Relaxed point defects in CsCdInF6 (Imma)

Each is one defect in a periodic cell, named by the atoms that it adds and removes. Nearby atoms may have rearranged, and its site needn't be the most stable one. Unless it was free, the lattice is the bulk crystal's, which may come from another functional.

One interstitial Cd atom (Cd9Cs8F48In8, charge +2), loosely relaxed in r2SCAN:
73
Lattice="7.7638 8.0106 0 7.7638 -8.0106 0 0 0 -11.1725" pbc="T T T"
In 7.749 -0.002 -11.074
F 7.738 -2.014 -10.516
F 7.792 6.019 -10.542
Cs 3.905 -2.088 -10.001
Cs 11.62 -2.107 -9.986
F 6.247 -4.264 -9.792
F 9.243 -4.24 -9.774
F 14.071 0.336 -9.825
F 1.476 0.359 -9.849
F 9.222 3.632 -9.765
F 6.356 3.66 -9.715
F 6.318 0.351 -9.636
F 9.17 0.35 -9.629
F 11.558 2.095 -9.288
F 3.971 2.156 -9.312
Cd 5.784 -5.95 -8.425
Cd 9.749 -5.932 -8.436
Cd 5.87 2.046 -8.263
Cd 9.648 2.042 -8.262
F 7.77 -6.067 -7.482
Cs 7.787 6.899 -7.491
Cs 7.761 -2.086 -7.061
F 2.537 0.394 -7.086
F 13.019 0.372 -7.063
F 5.16 -4.311 -7.027
F 10.37 -4.297 -7.029
F 5.486 0.372 -6.857
F 10.052 0.37 -6.856
F 7.762 2.259 -6.896
F 5.701 3.901 -6.874
F 9.809 3.921 -6.9
F 3.796 -2.003 -6.191
F 11.737 -2.005 -6.147
In 3.886 0.001 -5.586
In 11.646 0.007 -5.577
In 4.02 4.004 -5.577
Cd 7.753 4.012 -5.588
In 11.488 4.012 -5.601
F 3.967 2.008 -4.987
F 11.546 2.02 -5
F 2.287 -0.377 -4.319
F 13.238 -0.332 -4.285
F 5.706 4.109 -4.288
F 9.795 4.109 -4.315
F 7.75 5.77 -4.281
F 5.141 -3.694 -4.155
Cs 7.737 -5.914 -4.118
F 10.347 -3.711 -4.147
F 5.244 -0.377 -4.091
F 10.29 -0.374 -4.078
F 7.757 -1.945 -3.692
Cs 7.765 1.117 -3.67
Cd 5.869 5.974 -2.91
Cd 9.643 5.962 -2.917
Cd 5.773 -2.074 -2.742
Cd 9.738 -2.073 -2.739
F 3.783 -2.124 -1.877
F 11.727 -2.13 -1.874
F 1.408 -0.358 -1.549
F 14.078 -0.361 -1.51
F 9.183 4.339 -1.465
F 6.258 -3.777 -1.405
F 9.253 -3.765 -1.391
F 6.324 4.37 -1.43
F 6.283 -0.363 -1.327
F 9.22 -0.356 -1.324
Cs 11.679 2.037 -1.17
Cs 3.845 2.065 -1.202
F 7.759 -6.009 -0.652
F 7.735 1.978 -0.629
In 7.763 8.001 -0.09
In 7.752 -4.01 -0.003
In 7.767 4.001 -0.005

One interstitial In atom (Cd8Cs8F48In9, charge +1), loosely relaxed in r2SCAN:
73
Lattice="7.7638 8.0106 0 7.7638 -8.0106 0 0 0 -11.1725" pbc="T T T"
In 7.751 -0.014 -11.096
F 7.746 -2.02 -10.544
F 7.769 6.026 -10.547
Cs 3.862 -2.109 -9.896
Cs 11.641 -2.06 -9.888
F 6.24 -4.25 -9.791
F 9.243 -4.236 -9.781
F 1.466 0.324 -9.806
F 14.092 0.316 -9.772
F 6.289 3.686 -9.763
F 9.251 3.654 -9.809
F 6.247 0.266 -9.726
F 9.227 0.277 -9.704
F 11.613 2.03 -9.426
F 3.906 2.08 -9.436
Cd 5.777 -5.943 -8.431
Cd 9.74 -5.93 -8.448
Cd 5.807 1.985 -8.372
Cd 9.708 1.996 -8.355
F 7.765 -6.128 -7.504
Cs 7.812 6.9 -7.5
F 7.753 2.147 -7.339
F 2.532 0.412 -7.068
F 13.034 0.355 -7.078
F 5.418 -4.281 -6.984
F 10.112 -4.28 -6.985
F 10.187 3.716 -6.992
Cs 7.734 -2.009 -6.932
F 5.453 0.334 -6.893
F 10.087 0.329 -6.895
F 5.369 3.677 -6.931
F 3.918 -1.991 -6.213
F 11.627 -2.011 -6.225
In 3.917 -4.001 -5.597
In 11.588 -4.007 -5.582
In 3.894 0.009 -5.578
In 11.651 -0.007 -5.593
In 7.657 4 -5.591
F 11.686 2.001 -4.988
F 3.887 2.009 -4.933
F 2.332 -0.326 -4.274
F 13.203 -0.324 -4.27
Cs 7.72 -5.993 -4.236
F 5.416 -3.72 -4.208
F 10.115 -3.737 -4.175
F 5.372 4.338 -4.239
F 10.186 4.305 -4.206
F 5.273 -0.37 -4.094
F 10.29 -0.395 -4.096
F 7.747 5.885 -3.846
F 7.763 -1.883 -3.666
Cs 7.796 1.117 -3.656
Cd 1.939 -2 -2.826
Cd 13.573 -1.982 -2.8
Cd 5.776 -2.078 -2.737
Cd 9.738 -2.075 -2.724
F 3.844 -2.047 -1.751
F 11.668 -2.061 -1.743
F 1.465 -0.287 -1.467
F 6.245 -3.782 -1.394
F 9.247 -3.774 -1.39
F 6.315 -0.331 -1.385
F 9.216 -0.323 -1.362
F 14.014 -0.277 -1.426
F 6.27 4.339 -1.384
F 9.223 4.338 -1.398
Cs 3.86 2.032 -1.287
Cs 11.626 2.079 -1.279
F 7.758 -6.003 -0.626
F 7.736 1.976 -0.611
In 7.76 -8.007 -0.065
In 7.747 -4.01 -0.002
In 7.754 4.003 0

Cd in place of one In atom (Cd9Cs8F48In7, charge -1), loosely relaxed in r2SCAN:
72
Lattice="7.7638 8.0106 0 7.7638 -8.0106 0 0 0 -11.1725" pbc="T T T"
In 7.786 4.02 -11.15
F 7.731 -2.008 -10.56
F 7.849 5.925 -10.341
Cs 3.683 -1.998 -10.066
Cs 11.869 -1.957 -10.112
F 6.255 -4.396 -9.814
F 9.224 -4.373 -9.802
F 1.722 0.318 -9.82
F 9.216 0.319 -9.765
F 6.263 0.355 -9.789
F 9.321 3.609 -9.828
F 6.288 3.673 -9.769
F 13.942 0.232 -9.678
F 11.634 1.982 -9.267
F 3.922 2.103 -9.26
Cd 1.935 1.967 -8.37
Cd 5.87 2.022 -8.322
Cd 9.682 1.987 -8.33
Cd 13.615 1.952 -8.349
F 7.783 -6.13 -7.319
F 7.779 2.082 -7.286
Cs 7.742 6.27 -7.124
F 5.401 -4.353 -6.966
F 10.147 -4.345 -6.966
F 2.486 0.239 -7.03
F 5.497 0.287 -6.96
F 13.067 0.266 -6.955
F 10.164 3.739 -6.988
F 10.046 0.278 -6.931
F 5.4 3.754 -6.942
Cs 7.773 -2.167 -6.822
F 4.001 -2.014 -6.217
F 11.552 -2.005 -6.172
In 3.895 -4.009 -5.595
In 11.639 -4.009 -5.579
In 3.964 -0.008 -5.619
In 11.57 0.001 -5.573
F 3.948 1.994 -5.002
F 11.572 2.007 -4.977
F 2.443 -0.302 -4.267
Cs 7.758 2.167 -4.312
F 5.398 -3.73 -4.213
F 10.117 -3.736 -4.215
F 5.456 -0.273 -4.226
F 10.07 -0.266 -4.189
F 13.086 -0.277 -4.211
F 5.358 4.323 -4.182
F 10.155 4.338 -4.226
Cs 7.782 -6.292 -4.014
F 7.755 -2.04 -3.859
F 7.753 6.061 -3.871
Cd 1.92 -1.971 -2.842
Cd 5.839 -1.984 -2.838
Cd 9.669 -1.999 -2.832
Cd 13.601 -1.97 -2.815
F 3.888 -2.01 -1.9
F 11.621 -2.04 -1.901
F 1.585 -0.231 -1.546
F 6.223 -3.622 -1.367
F 9.27 -3.637 -1.366
F 6.268 -0.306 -1.397
F 9.232 -0.324 -1.384
F 13.86 -0.275 -1.433
F 9.252 4.374 -1.39
F 6.285 4.402 -1.341
Cs 11.852 1.977 -1.076
Cs 3.655 1.928 -1.035
F 7.727 -5.914 -0.837
F 7.753 2.02 -0.619
In 7.744 -4.011 -0.022
Cd 0.011 0 -0.016
In 7.747 0.007 0.001

In in place of one Cd atom (Cd7Cs8F48In9, charge +1), loosely relaxed in r2SCAN:
72
Lattice="7.7638 8.0106 0 7.7638 -8.0106 0 0 0 -11.1725" pbc="T T T"
In 7.755 -0.014 -11.162
In 7.757 4.014 -11.163
F 7.78 -2.032 -10.538
F 7.791 6.031 -10.538
Cs 3.918 -2.297 -9.994
Cs 11.693 -1.724 -9.993
F 6.277 -4.329 -9.778
F 6.246 0.337 -9.794
F 14.049 0.313 -9.773
F 6.25 3.672 -9.79
F 9.182 -4.488 -9.727
F 9.212 0.288 -9.74
F 1.424 0.478 -9.729
F 9.215 3.707 -9.744
F 11.62 1.995 -9.454
F 3.798 2.003 -9.236
In 1.941 2 -8.383
Cd 5.873 2.003 -8.366
Cd 9.706 1.998 -8.382
Cd 13.538 1.998 -8.398
F 7.849 -6.014 -7.529
F 7.791 2.011 -7.31
F 10.221 -4.484 -7.043
F 5.397 -4.344 -6.973
F 5.369 0.322 -6.982
F 10.188 0.294 -7.012
F 13.155 0.334 -6.971
F 2.464 0.477 -7.043
F 5.36 3.685 -6.987
F 10.2 3.712 -7.027
Cs 7.716 -1.728 -6.764
Cs 7.722 5.707 -6.766
F 3.865 -1.977 -6.227
F 11.619 -2.029 -6.227
In 3.89 -3.996 -5.603
In 3.906 0.011 -5.574
In 11.65 -0.013 -5.598
In 3.901 3.994 -5.575
F 11.64 2.002 -4.982
F 3.892 2.002 -4.918
F 10.134 -3.685 -4.259
F 2.376 -0.323 -4.258
Cs 7.612 -6.015 -4.198
F 5.372 -3.687 -4.213
F 5.425 -0.3 -4.219
F 10.15 -0.315 -4.215
F 13.132 -0.319 -4.207
Cs 7.877 1.99 -4.212
F 5.423 4.304 -4.224
F 10.148 4.321 -4.227
F 7.764 -2.027 -3.755
F 7.763 6.03 -3.756
Cd 1.94 -1.996 -2.797
Cd 5.821 -2.006 -2.794
Cd 9.703 -2.015 -2.793
Cd 5.82 6.004 -2.795
F 3.878 -1.976 -1.834
F 11.642 -2.033 -1.832
F 6.213 -3.713 -1.372
F 6.275 -0.319 -1.382
F 9.26 -0.318 -1.367
F 13.978 -0.304 -1.367
Cs 4.034 1.995 -1.391
Cs 11.527 1.99 -1.38
F 6.273 4.32 -1.38
F 9.261 4.318 -1.37
F 9.265 -3.69 -1.337
F 1.5 -0.321 -1.341
F 7.744 -6.011 -0.673
F 7.77 2 -0.608
In 7.736 -4.02 -0.019
In 15.504 0.008 -0.018

In in place of one Cd atom (Cd7Cs8F48In9, charge -1), relaxed in r2SCAN:
72
Lattice="7.7638 8.0106 0 7.7638 -8.0106 0 0 0 -11.1725" pbc="T T T"
In 7.752 -0.008 -11.168
In 7.762 4.011 -11.164
F 7.746 -2.017 -10.53
F 7.786 6.023 -10.535
Cs 3.935 -2.154 -9.938
Cs 11.709 -1.89 -9.947
F 6.202 -4.302 -9.808
F 6.243 0.31 -9.785
F 9.253 0.286 -9.778
F 14.001 0.277 -9.785
F 6.27 3.713 -9.759
F 9.271 3.703 -9.785
F 9.188 -4.399 -9.732
F 1.454 0.394 -9.747
F 11.628 1.982 -9.432
F 3.83 2.021 -9.332
In 9.701 -6.007 -8.387
Cd 5.839 2.003 -8.36
Cd 9.706 1.994 -8.382
Cd 13.576 1.999 -8.397
F 7.821 -6.003 -7.416
F 7.787 2.007 -7.328
F 10.222 -4.406 -7.037
F 5.384 -4.297 -7.001
F 5.436 0.29 -6.957
F 10.142 0.29 -6.973
F 13.158 0.299 -6.984
F 2.452 0.408 -7.034
F 10.15 3.71 -6.989
F 5.436 3.715 -6.949
Cs 7.702 -1.895 -6.816
Cs 7.719 5.856 -6.817
F 3.866 -1.988 -6.236
F 11.64 -2.021 -6.238
In 3.888 -3.999 -5.6
In 3.912 0.017 -5.573
In 11.654 -0.011 -5.596
In 3.913 3.988 -5.569
F 11.658 2.001 -4.963
F 3.928 2.004 -4.85
Cs 7.83 1.97 -4.292
Cs 7.681 -6.034 -4.151
F 5.395 -3.702 -4.216
F 10.13 -3.71 -4.231
F 2.371 -0.291 -4.22
F 5.425 -0.28 -4.179
F 10.167 -0.303 -4.184
F 13.154 -0.31 -4.204
F 5.425 4.283 -4.176
F 10.158 4.3 -4.194
F 7.761 -1.999 -3.806
F 7.76 6.018 -3.801
Cd 1.941 -1.991 -2.801
Cd 5.818 -2.005 -2.794
Cd 9.699 -2.02 -2.795
Cd 5.822 6.003 -2.788
F 3.875 -1.977 -1.782
F 11.64 -2.026 -1.789
F 6.197 -3.731 -1.411
F 9.259 -3.719 -1.38
F 1.489 -0.277 -1.399
F 6.254 -0.292 -1.393
F 9.248 -0.303 -1.397
F 13.965 -0.289 -1.389
Cs 3.959 1.978 -1.449
F 6.251 4.307 -1.371
F 9.252 4.312 -1.398
Cs 11.57 1.995 -1.296
F 7.706 -6.011 -0.742
F 7.766 2.003 -0.636
In 7.721 -4.022 -0.024
In 15.499 0.017 -0.021
